Relaxed surfaces of Pd4GaIn3 (P31)

Miller indices refer to the conventional cell with roughly a = 7.3 Å, c = 8.9 Å. A slab's termination, or an adsorbate's site, needn't be the most stable one. Unless it was free, the lattice is the bulk crystal's, which may come from another functional.

A (10-11) slab (6 Ga, 18 In and 24 Pd atoms), relaxed in r2SCAN with the first 24 atoms held:
48
Lattice="7.2502 0 0 3.6251 11.0007 0 0 0 23.2814" pbc="T T F"
Pd 4.224 5.764 9.753
Pd 7.857 9.482 9.774
Pd 7.89 2.068 9.948
Ga 9.038 6.854 9.874
In 5.337 10.495 9.884
In 5.392 3.159 9.969
In 6.027 0.2 10.89
In 2.442 3.877 10.876
Pd 7.168 5.091 10.874
In 6.032 7.559 10.854
Pd 3.41 8.615 10.926
Pd 3.396 1.327 10.956
Pd 2.449 6.202 12.326
Ga 1.287 1.342 12.529
Pd 6.141 2.405 12.513
In 4.93 5.04 12.456
In 8.466 8.738 12.493
Pd 5.91 9.771 12.467
In 7.892 4.429 13.417
Ga 4.175 8.054 13.423
In 4.234 0.676 13.459
Pd 3.247 3.199 13.538
Pd 6.693 6.931 13.502
Pd 10.492 10.496 13.496
In 1.317 1.272 7.297
In 8.657 8.504 7.293
Pd 6.303 9.904 7.427
Pd 6.013 2.401 7.5
Ga 4.987 4.812 7.525
Pd 2.605 6.049 7.557
In 4.403 8.068 7.97
In 7.923 4.284 8.058
Ga 4.29 0.713 8.244
Pd 3.203 3.094 8.325
Pd 10.298 10.539 8.296
Pd 6.838 6.767 8.367
Pd 7.823 2.156 14.919
Pd 4.201 5.831 14.933
Ga 5.397 3.305 15.064
Pd 7.871 9.469 15.08
In 8.963 6.936 15.283
In 5.444 10.714 15.348
Pd 6.965 5.089 15.824
Pd 3.53 8.81 15.754
Pd 3.63 1.648 15.906
In 6.013 0.34 16.079
In 2.286 4.01 16.082
In 5.932 7.658 16.066

A (10-11) slab (6 Ga, 18 In and 24 Pd atoms), relaxed in r2SCAN with the first 24 atoms held:
48
Lattice="7.2502 0 0 3.6251 11.0007 0 0 0 23.2814" pbc="T T F"
In 1.317 1.272 6.047
In 8.657 8.504 6.043
Pd 6.303 9.904 6.177
Pd 6.013 2.401 6.25
Ga 4.987 4.812 6.275
Pd 2.605 6.049 6.307
In 4.403 8.068 6.72
In 7.923 4.284 6.808
Ga 4.29 0.713 6.994
Pd 10.298 10.539 7.046
Pd 3.203 3.094 7.075
Pd 6.838 6.767 7.117
Pd 4.224 5.764 8.503
Pd 7.857 9.482 8.524
Ga 9.038 6.854 8.624
In 5.337 10.495 8.634
Pd 7.89 2.068 8.698
In 5.392 3.159 8.719
In 6.027 0.2 9.64
In 2.442 3.877 9.626
Pd 7.168 5.091 9.624
In 6.032 7.559 9.604
Pd 3.396 1.327 9.706
Pd 3.41 8.615 9.676
Pd 2.422 6.207 11.095
In 4.921 5.035 11.195
Ga 1.277 1.337 11.268
Pd 6.1 2.405 11.273
In 8.472 8.722 11.264
Pd 5.89 9.764 11.262
In 7.898 4.391 12.094
Ga 4.163 8.003 12.087
In 4.201 0.639 12.171
Pd 3.189 3.206 12.221
Pd 6.695 6.924 12.227
Pd 10.502 10.569 12.19
Pd 7.795 2.157 13.658
Pd 4.176 5.816 13.662
Ga 5.363 3.302 13.775
Pd 7.842 9.46 13.831
In 8.94 6.926 14.035
In 5.422 10.718 14.1
Pd 3.511 8.809 14.403
Pd 6.949 5.072 14.509
Pd 3.609 1.652 14.61
In 5.987 0.334 14.789
In 2.26 4.004 14.796
In 5.898 7.645 14.776

A (10-11) slab with C added as an adsorbate (1 C, 6 Ga, 18 In and 24 Pd atoms), relaxed in r2SCAN with the first 24 atoms held:
49
Lattice="7.2502 0 0 3.6251 11.0007 0 0 0 23.2814" pbc="T T F"
In 2.286 4.01 5.949
In 6.013 0.34 5.953
In 5.932 7.658 5.966
Pd 3.63 1.648 6.126
Pd 6.965 5.089 6.208
Pd 3.53 8.81 6.278
In 8.963 6.936 6.748
In 5.444 10.714 6.683
Ga 5.397 3.305 6.967
Pd 7.871 9.469 6.951
Pd 7.823 2.156 7.113
Pd 4.201 5.831 7.098
Pd 3.247 3.199 8.494
Pd 6.693 6.931 8.529
Pd 10.492 10.496 8.535
In 4.234 0.676 8.572
In 7.892 4.429 8.614
Ga 4.175 8.054 8.608
Ga 1.287 1.342 9.503
Pd 6.141 2.405 9.518
In 8.466 8.738 9.538
In 4.93 5.04 9.575
Pd 5.91 9.771 9.565
Pd 2.449 6.202 9.706
In 6.042 0.18 11.123
Pd 3.377 1.291 11.098
In 2.397 3.866 11.158
Pd 7.169 5.048 11.22
In 6.011 7.561 11.171
Pd 3.409 8.569 11.153
In 5.363 3.158 12.006
Pd 7.89 2.05 12.095
Ga 8.953 6.85 12.085
In 5.285 10.435 12.106
Pd 4.221 5.779 12.18
Pd 7.896 9.38 12.193
Ga 4.307 0.659 13.628
Pd 3.156 2.965 13.654
Pd 6.777 6.722 13.671
Pd 10.268 10.526 13.724
In 7.906 4.233 14.066
C 4.728 6.159 14.185
Pd 2.569 6.074 14.353
In 4.334 8.295 14.439
Pd 6.034 2.258 14.477
Pd 6.37 9.97 14.572
In 1.294 1.224 14.796
In 8.582 8.452 14.764
Ga 4.885 4.362 14.882

A (10-11) slab with C added as an adsorbate (1 C, 6 Ga, 18 In and 24 Pd atoms), relaxed in r2SCAN with the first 24 atoms held:
49
Lattice="7.2502 0 0 3.6251 11.0007 0 0 0 23.2814" pbc="T T F"
In 1.317 1.272 6.047
In 8.657 8.504 6.043
Pd 6.303 9.904 6.177
Pd 6.013 2.401 6.25
Ga 4.987 4.812 6.275
Pd 2.605 6.049 6.307
In 4.403 8.068 6.72
In 7.923 4.284 6.808
Ga 4.29 0.713 6.994
Pd 10.298 10.539 7.046
Pd 3.203 3.094 7.075
Pd 6.838 6.767 7.117
Pd 4.224 5.764 8.503
Pd 7.857 9.482 8.524
Ga 9.038 6.854 8.624
In 5.337 10.495 8.634
Pd 7.89 2.068 8.698
In 5.392 3.159 8.719
In 6.027 0.2 9.64
In 2.442 3.877 9.626
Pd 7.168 5.091 9.624
In 6.032 7.559 9.604
Pd 3.396 1.327 9.706
Pd 3.41 8.615 9.676
Pd 2.417 6.2 11.087
Ga 1.279 1.315 11.214
In 4.923 5.003 11.215
Pd 6.103 2.398 11.302
In 8.467 8.703 11.266
Pd 5.871 9.753 11.265
In 7.881 4.421 12.142
Ga 4.143 7.974 12.089
In 4.184 0.626 12.156
Pd 6.649 6.948 12.239
Pd 10.5 10.547 12.18
Pd 3.119 3.199 12.267
Pd 7.896 2.084 13.618
Pd 4.099 5.806 13.688
Pd 7.794 9.46 13.807
Ga 5.638 3.058 13.875
In 8.86 6.917 14.095
In 5.391 10.654 14.14
C 3.83 3.776 14.198
Pd 3.429 8.785 14.396
Pd 6.853 5.159 14.549
Pd 3.525 1.649 14.573
In 5.95 0.275 14.8
In 5.815 7.678 14.806
In 1.869 3.927 15.261

A (10-11) slab with CH3 added as an adsorbate (1 C, 6 Ga, 3 H, 18 In and 24 Pd atoms), relaxed in r2SCAN with the first 24 atoms held:
52
Lattice="7.2502 0 0 3.6251 11.0007 0 0 0 23.2814" pbc="T T F"
In 2.286 4.01 5.949
In 6.013 0.34 5.953
In 5.932 7.658 5.966
Pd 3.63 1.648 6.126
Pd 6.965 5.089 6.208
Pd 3.53 8.81 6.278
In 8.963 6.936 6.748
In 5.444 10.714 6.683
Ga 5.397 3.305 6.967
Pd 7.871 9.469 6.951
Pd 7.823 2.156 7.113
Pd 4.201 5.831 7.098
Pd 3.247 3.199 8.494
Pd 6.693 6.931 8.529
Pd 10.492 10.496 8.535
In 4.234 0.676 8.572
In 7.892 4.429 8.614
Ga 4.175 8.054 8.608
Ga 1.287 1.342 9.503
Pd 6.141 2.405 9.518
In 8.466 8.738 9.538
In 4.93 5.04 9.575
Pd 5.91 9.771 9.565
Pd 2.449 6.202 9.706
In 6.033 0.191 11.141
Pd 3.378 1.301 11.08
Pd 3.415 8.581 11.121
In 2.429 3.898 11.159
Pd 7.178 5.075 11.184
In 6.008 7.554 11.157
Pd 7.892 2.079 12.04
In 5.366 3.176 12.004
Ga 9.021 6.851 12.065
In 5.283 10.463 12.083
Pd 7.896 9.427 12.19
Pd 4.326 5.746 12.321
Pd 3.153 2.993 13.624
Pd 6.908 6.797 13.585
Ga 4.244 0.633 13.702
Pd 10.29 10.46 13.712
In 7.838 4.241 13.946
In 4.395 7.984 14.016
Pd 2.478 6.037 14.347
Pd 5.98 2.285 14.415
Pd 6.269 9.831 14.528
In 1.299 1.209 14.695
Ga 4.699 4.648 14.725
In 8.644 8.5 14.745
C 5.095 5.102 16.621
H 5.833 5.902 16.662
H 5.482 4.224 17.139
H 4.175 5.432 17.109

A (10-11) slab with CH3 added as an adsorbate (1 C, 6 Ga, 3 H, 18 In and 24 Pd atoms), relaxed in r2SCAN with the first 24 atoms held:
52
Lattice="7.2502 0 0 3.6251 11.0007 0 0 0 23.2814" pbc="T T F"
In 1.317 1.272 6.047
In 8.657 8.504 6.043
Pd 6.303 9.904 6.177
Pd 6.013 2.401 6.25
Ga 4.987 4.812 6.275
Pd 2.605 6.049 6.307
In 4.403 8.068 6.72
In 7.923 4.284 6.808
Ga 4.29 0.713 6.994
Pd 10.298 10.539 7.046
Pd 3.203 3.094 7.075
Pd 6.838 6.767 7.117
Pd 4.224 5.764 8.503
Pd 7.857 9.482 8.524
Ga 9.038 6.854 8.624
In 5.337 10.495 8.634
Pd 7.89 2.068 8.698
In 5.392 3.159 8.719
In 6.027 0.2 9.64
In 2.442 3.877 9.626
Pd 7.168 5.091 9.624
In 6.032 7.559 9.604
Pd 3.396 1.327 9.706
Pd 3.41 8.615 9.676
Pd 2.411 6.189 11.083
In 4.923 5.04 11.208
Pd 5.876 9.748 11.241
Ga 1.267 1.321 11.252
Pd 6.081 2.401 11.274
In 8.453 8.678 11.256
In 7.889 4.394 12.087
Ga 4.152 7.981 12.083
In 4.191 0.609 12.152
Pd 3.185 3.183 12.219
Pd 10.5 10.554 12.171
Pd 6.627 6.965 12.374
Pd 7.79 2.117 13.633
Pd 4.136 5.83 13.657
Ga 5.33 3.235 13.763
Pd 7.808 9.428 13.785
In 8.887 6.887 14.071
In 5.403 10.641 14.068
Pd 3.471 8.762 14.358
Pd 6.927 4.966 14.492
Pd 3.561 1.593 14.604
In 5.952 0.288 14.751
In 2.265 3.975 14.779
In 5.848 7.529 15.023
C 6.108 7.602 17.198
H 7.049 8.105 17.416
H 6.122 6.59 17.598
H 5.279 8.16 17.631

A (10-11) slab (6 Ga, 18 In and 24 Pd atoms), relaxed in r2SCAN with the first 24 atoms held:
48
Lattice="7.2502 0 0 3.6251 11.0007 0 0 0 23.2814" pbc="T T F"
In 2.286 4.01 5.949
In 6.013 0.34 5.953
In 5.932 7.658 5.966
Pd 3.63 1.648 6.126
Pd 6.965 5.089 6.208
Pd 3.53 8.81 6.278
In 8.963 6.936 6.748
In 5.444 10.714 6.683
Ga 5.397 3.305 6.967
Pd 7.871 9.469 6.951
Pd 7.823 2.156 7.113
Pd 4.201 5.831 7.098
Pd 3.247 3.199 8.494
Pd 6.693 6.931 8.529
Pd 10.492 10.496 8.535
In 4.234 0.676 8.572
In 7.892 4.429 8.614
Ga 4.175 8.054 8.608
Ga 1.287 1.342 9.503
Pd 6.141 2.405 9.518
In 8.466 8.738 9.538
In 4.93 5.04 9.575
Pd 5.91 9.771 9.565
Pd 2.449 6.202 9.706
In 6.044 0.19 11.137
Pd 3.382 1.307 11.087
Pd 3.422 8.581 11.128
In 2.42 3.888 11.168
Pd 7.178 5.076 11.199
In 6.058 7.581 11.172
In 5.358 3.162 11.972
Pd 7.887 2.095 12.073
Ga 9.007 6.845 12.098
In 5.284 10.481 12.088
Pd 4.274 5.831 12.159
Pd 7.905 9.438 12.2
Ga 4.28 0.698 13.712
Pd 3.194 3.066 13.673
Pd 6.818 6.738 13.659
Pd 10.275 10.507 13.727
In 7.919 4.266 13.991
In 4.4 8.06 14.047
Ga 4.983 4.808 14.414
Pd 2.627 6.014 14.381
Pd 5.995 2.391 14.453
Pd 6.311 9.89 14.527
In 1.296 1.243 14.706
In 8.648 8.459 14.712
